Relaxed structures from a DFT study of the reaction Hf-O-H* + SiH(NMe2)3 → Hf-O-SiH(NMe2)2* + HNMe2 (next cycle's ligand exchange; following O-H* + HfCl4 → O-HfCl3* + HCl and then O-HfCl3* + H2O → O-HfCl2(OH)* + HCl and then O-HfCl2(OH)* + H2O → O-HfCl(OH)2* + HCl and then O-HfCl(OH)2* + H2O → O-Hf(OH)3* + HCl; the grafted Hf is bonded to one O and one OH of the surface) on α-cristobalite SiO2(101) with 4.9 single silanols per nm²

They can include metastable forms and reference structures, such as a clean host or a free molecule. Learned potentials proposed many of the starting structures, and made any amorphous part.

A slab (C4H30HfN2O67Si33), relaxed in r2SCAN+rVV10 with the first 40 atoms held:
137
Lattice="12.8567 0 0 -2.0524 12.6918 0 0 0 27.5" pbc="T T F"
H 7.08 2.814 6
H 3.353 5.987 6
H -0.375 9.16 6
H 8.755 12.333 6
H 1.73 0.184 6.474
H 10.859 3.357 6.474
H 7.132 6.53 6.474
H 3.405 9.703 6.474
O 5.86 1.102 7.332
O 2.133 4.275 7.332
O 11.262 7.448 7.332
O 7.535 10.621 7.332
Si 6.589 2.542 7.355
Si 2.862 5.715 7.355
Si -0.866 8.888 7.355
Si 8.264 12.061 7.355
Si 2.254 0.294 7.843
O 9.266 0.518 7.774
Si 11.383 3.467 7.843
O 5.539 3.691 7.774
Si 7.656 6.64 7.843
O 1.812 6.864 7.774
Si 3.929 9.813 7.843
O 10.942 10.037 7.774
O 0 2.816 7.898
O 9.129 5.989 7.898
O 5.402 9.162 7.898
O 1.675 12.335 7.898
Si 5.232 0.017 8.345
O 2.383 1.84 8.29
Si 1.505 3.19 8.345
O 11.512 5.013 8.29
Si 10.634 6.363 8.345
O 7.785 8.186 8.29
Si 6.907 9.536 8.345
O 4.058 11.358 8.29
O 7.806 2.577 8.414
O 4.078 5.75 8.414
O 0.351 8.923 8.414
O 9.48 12.096 8.414
Si 1.646 8.063 8.844
Si 9.106 1.719 8.857
O 10.408 2.673 8.865
Si 5.377 4.896 8.856
O 6.683 5.845 8.863
O 2.951 9.017 8.866
Si 10.781 11.238 8.851
O -0.775 12.196 8.863
O 5.225 0.661 9.826
O 1.54 3.826 9.826
O 10.659 6.996 9.826
O 6.952 10.166 9.831
O 1.407 7.447 10.314
O 10.598 10.662 10.346
O 8.923 1.153 10.365
O 5.187 4.363 10.371
O 0.086 2.146 11.224
O 5.498 8.481 11.213
Si 4.579 0.418 11.284
Si 0.866 3.565 11.262
O 9.228 5.318 11.251
Si 10.002 6.744 11.272
Si 6.303 9.88 11.277
O 1.757 11.689 11.28
O -0.167 4.761 11.593
O 8.98 7.944 11.611
O 5.278 11.09 11.617
O 3.588 1.628 11.672
Si 1.931 7.646 11.828
Si 9.406 1.348 11.902
Si 5.658 4.571 11.908
Si 11.097 10.862 11.875
O 3.4 7.003 11.995
O 10.882 0.751 12.147
O 7.127 3.939 12.134
O -0.296 10.229 12.1
O 2.072 9.21 12.185
O 9.485 2.906 12.311
O -1.64 12.428 12.255
O 5.791 0.432 12.364
Si 12.437 1.111 12.371
O 2.007 3.584 12.406
Si 8.673 4.301 12.389
O 5.772 6.12 12.354
O 11.166 6.756 12.394
Si 4.904 7.492 12.36
O 7.448 9.89 12.417
Si 1.255 10.592 12.375
Si -0.376 5.885 12.741
Si 5.038 12.243 12.709
Si 3.349 2.77 12.807
O 0.901 6.876 12.815
Si 8.801 9.065 12.775
O 10.035 10.106 12.824
O 8.366 0.529 12.85
O 4.616 3.778 12.855
O 5.015 8.317 13.738
O -0.185 1.802 13.832
O 1.559 11.16 13.841
O 8.853 4.997 13.853
O 4.653 11.511 14.149
H 0.718 1.752 14.177
H 9.759 5.065 14.182
O -0.69 5.164 14.168
O 8.702 8.363 14.229
H 4.964 10.594 14.247
O 3.04 2.142 14.261
H -0.378 4.259 14.278
H 8.411 7.445 14.251
H 4.658 7.963 14.636
H 2.739 6.425 14.708
H 3.788 1.73 14.755
H 5.937 1.278 15.232
H 2.183 8.037 15.171
O 5.112 0.836 15.439
Hf 2.587 11.593 15.446
H 4.858 5.597 15.505
C 2.678 7.136 15.536
H 6.512 8.934 15.667
N 4.027 7.458 16.019
O 3.591 10.079 16.185
H 2.055 6.687 16.319
C 4.751 6.238 16.386
C 6.836 9.132 16.69
H 7.276 10.138 16.714
H 5.743 6.489 16.759
O 1.199 11.695 16.752
H 7.636 8.419 16.922
Si 4.13 8.849 17.094
H 0.401 12.071 17.113
H 4.223 5.664 17.157
N 5.733 9.006 17.624
H 3.284 8.677 18.3
C 6.11 9.237 19.002
H 6.542 10.237 19.139
H 6.859 8.505 19.331
H 5.243 9.15 19.657

A slab (C4H30HfN2O67Si33), relaxed in r2SCAN+rVV10 with the first 40 atoms held:
137
Lattice="12.8567 0 0 -2.0524 12.6918 0 0 0 27.5" pbc="T T F"
H 7.08 2.814 6
H 3.353 5.987 6
H -0.375 9.16 6
H 8.755 12.333 6
H 1.73 0.184 6.474
H 10.859 3.357 6.474
H 7.132 6.53 6.474
H 3.405 9.703 6.474
O 5.86 1.102 7.332
O 2.133 4.275 7.332
O 11.262 7.448 7.332
O 7.535 10.621 7.332
Si 6.589 2.542 7.355
Si 2.862 5.715 7.355
Si -0.866 8.888 7.355
Si 8.264 12.061 7.355
Si 2.254 0.294 7.843
O 9.266 0.518 7.774
Si 11.383 3.467 7.843
O 5.539 3.691 7.774
Si 7.656 6.64 7.843
O 1.812 6.864 7.774
Si 3.929 9.813 7.843
O 10.942 10.037 7.774
O 0 2.816 7.898
O 9.129 5.989 7.898
O 5.402 9.162 7.898
O 1.675 12.335 7.898
Si 5.232 0.017 8.345
O 2.383 1.84 8.29
Si 1.505 3.19 8.345
O 11.512 5.013 8.29
Si 10.634 6.363 8.345
O 7.785 8.186 8.29
Si 6.907 9.536 8.345
O 4.058 11.358 8.29
O 7.806 2.577 8.414
O 4.078 5.75 8.414
O 0.351 8.923 8.414
O 9.48 12.096 8.414
Si 1.649 8.061 8.848
Si 9.108 1.72 8.851
O 10.407 2.678 8.865
Si 5.377 4.891 8.854
O 6.679 5.848 8.863
O 2.95 9.021 8.864
Si 10.782 11.238 8.851
O -0.775 12.196 8.863
O 5.234 0.671 9.823
O 1.531 3.849 9.813
O 10.634 7.017 9.822
O 6.917 10.17 9.83
O 5.193 4.306 10.348
O 1.454 7.443 10.326
O 10.602 10.659 10.347
O 8.947 1.139 10.354
O 0.088 2.204 11.246
Si 4.567 0.462 11.275
Si 0.867 3.625 11.259
O 9.19 5.394 11.272
Si 9.982 6.808 11.281
O 5.456 8.549 11.305
Si 6.274 9.94 11.287
O 1.748 11.733 11.28
O 3.573 1.675 11.638
O -0.159 4.828 11.585
O 8.982 8.027 11.633
O 5.266 11.169 11.624
Si 1.954 7.676 11.847
Si 9.446 1.388 11.876
Si 5.682 4.535 11.877
Si -1.746 10.887 11.87
O 7.147 3.899 12.118
O 3.416 7.042 12.095
O -0.286 10.249 12.108
O 10.907 0.775 12.163
O 9.543 2.956 12.222
O 5.821 6.104 12.219
O 2.099 9.251 12.151
O -1.614 12.46 12.21
O 5.769 0.497 12.372
Si 12.466 1.141 12.378
O 2.026 3.666 12.38
Si 8.683 4.318 12.376
O 11.161 6.815 12.387
Si 4.952 7.452 12.4
O 7.439 9.988 12.405
Si 1.266 10.62 12.365
Si -0.379 5.948 12.738
Si 5.043 12.349 12.694
O 8.382 0.613 12.837
Si 3.339 2.808 12.786
O 0.898 6.94 12.829
Si 8.783 9.155 12.788
O 10.051 10.154 12.844
O 4.633 3.781 12.851
O 1.592 11.169 13.836
O -0.134 1.788 13.85
O 8.848 4.936 13.866
O 5.248 7.999 13.887
H 0.79 1.788 14.149
O 2.953 2.158 14.21
O -0.712 5.229 14.161
H 9.741 5.165 14.155
O 4.693 11.656 14.169
H -0.343 4.353 14.312
O 8.616 8.514 14.263
H 7.801 8.022 14.413
H 4.647 8.59 14.403
H 5.244 10.905 14.432
H 6.489 2.183 14.597
H 3.598 1.605 14.716
H 6.937 3.779 15.207
H 8.102 2.455 15.296
C 7.036 2.704 15.383
Hf 2.705 11.294 15.443
O 3.849 9.595 15.496
O 4.645 0.656 15.605
H 5.87 12.663 16.147
H 3.606 8.938 16.154
N 6.502 2.357 16.689
H 0.514 10.512 16.838
O 1.44 10.743 16.79
H 5.914 11.057 16.904
Si 5.443 1.069 16.954
C 5.599 12.097 17.037
N 4.146 12.154 17.273
H 7.004 4.17 17.622
C 7.103 3.09 17.783
H 8.173 2.866 17.886
H 6.148 12.516 17.888
H 4.604 1.357 18.141
H 4.119 10.454 18.52
C 3.837 11.51 18.561
H 6.611 2.843 18.727
H 2.772 11.568 18.768
H 4.394 11.98 19.38

A slab (C4H30HfN2O67Si33), relaxed in r2SCAN+rVV10 with the first 40 atoms held:
137
Lattice="12.8567 0 0 -2.0524 12.6918 0 0 0 27.5" pbc="T T F"
H 7.08 2.814 6
H 3.353 5.987 6
H -0.375 9.16 6
H 8.755 12.333 6
H 1.73 0.184 6.474
H 10.859 3.357 6.474
H 7.132 6.53 6.474
H 3.405 9.703 6.474
O 5.86 1.102 7.332
O 2.133 4.275 7.332
O 11.262 7.448 7.332
O 7.535 10.621 7.332
Si 6.589 2.542 7.355
Si 2.862 5.715 7.355
Si -0.866 8.888 7.355
Si 8.264 12.061 7.355
Si 2.254 0.294 7.843
O 9.266 0.518 7.774
Si 11.383 3.467 7.843
O 5.539 3.691 7.774
Si 7.656 6.64 7.843
O 1.812 6.864 7.774
Si 3.929 9.813 7.843
O 10.942 10.037 7.774
O 0 2.816 7.898
O 9.129 5.989 7.898
O 5.402 9.162 7.898
O 1.675 12.335 7.898
Si 5.232 0.017 8.345
O 2.383 1.84 8.29
Si 1.505 3.19 8.345
O 11.512 5.013 8.29
Si 10.634 6.363 8.345
O 7.785 8.186 8.29
Si 6.907 9.536 8.345
O 4.058 11.358 8.29
O 7.806 2.577 8.414
O 4.078 5.75 8.414
O 0.351 8.923 8.414
O 9.48 12.096 8.414
Si 1.646 8.062 8.846
Si 10.781 11.238 8.849
Si 9.107 1.719 8.853
O 10.407 2.675 8.865
Si 5.377 4.894 8.857
O 6.682 5.846 8.863
O 2.952 9.016 8.866
O -0.775 12.195 8.863
O 5.241 0.669 9.822
O 1.539 3.835 9.821
O 10.639 6.999 9.829
O 6.946 10.165 9.83
O 1.413 7.45 10.32
O 10.596 10.659 10.344
O 8.934 1.136 10.355
O 5.186 4.352 10.368
O 0.088 2.165 11.223
O 5.521 8.469 11.238
O 1.774 11.684 11.241
Si 4.587 0.417 11.274
Si 0.874 3.581 11.262
O 9.223 5.344 11.289
Si 10.002 6.765 11.291
Si 6.305 9.882 11.278
O -0.149 4.781 11.602
O 5.27 11.085 11.618
O 3.587 1.617 11.661
O 8.992 7.972 11.652
Si 1.935 7.654 11.834
Si 9.43 1.35 11.884
Si 5.668 4.544 11.905
Si -1.743 10.871 11.864
O 3.404 7.011 12.009
O 10.901 0.745 12.142
O 7.137 3.911 12.118
O -0.28 10.23 12.08
O 2.095 9.219 12.178
O -1.613 12.44 12.228
O 9.512 2.91 12.269
O 5.784 6.098 12.338
Si 1.271 10.602 12.349
O 5.794 0.43 12.364
Si 12.456 1.117 12.365
O 2.025 3.592 12.395
Si 8.677 4.29 12.397
O 11.183 6.778 12.394
Si 4.913 7.461 12.364
O 7.452 9.922 12.414
Si 5.054 12.26 12.694
O 8.384 0.539 12.835
Si 3.35 2.756 12.801
Si -0.364 5.904 12.752
O 0.913 6.895 12.833
Si 8.809 9.112 12.797
O 10.059 10.131 12.835
O 4.631 3.746 12.854
O -0.161 1.79 13.831
O 5.073 8.215 13.788
O 1.581 11.195 13.802
O 8.828 4.918 13.886
H 0.75 1.761 14.159
O 3.005 2.115 14.241
H 9.725 5.095 14.197
O -0.689 5.186 14.177
H 5.053 10.615 14.209
O 4.719 11.525 14.152
H -0.364 4.287 14.298
O 8.7 8.482 14.282
H 8.042 7.797 14.424
H 4.329 8.492 14.364
H 3.704 1.619 14.73
H 5.77 1.242 15.332
Hf 2.647 11.425 15.435
O 4.985 0.71 15.471
O 3.524 9.532 15.547
H 0.237 11.047 16.504
H 5.831 11.586 16.452
O 1.162 11.231 16.667
H 1.508 8.36 16.751
Si 4.097 9.426 17.062
H 5.522 9.031 17.174
H 7.175 0.275 17.301
C 5.296 11.889 17.352
N 4.008 11.18 17.465
C 1.772 8.079 17.768
H 1.619 6.999 17.876
N 3.158 8.415 18.039
H 5.936 11.683 18.217
H 1.088 8.591 18.456
C 3.337 11.567 18.715
H 3.102 12.634 18.689
H 2.404 11.018 18.819
C 3.619 8 19.348
H 3.49 6.92 19.48
H 4.681 8.226 19.471
H 3.979 11.373 19.582
H 3.069 8.505 20.153
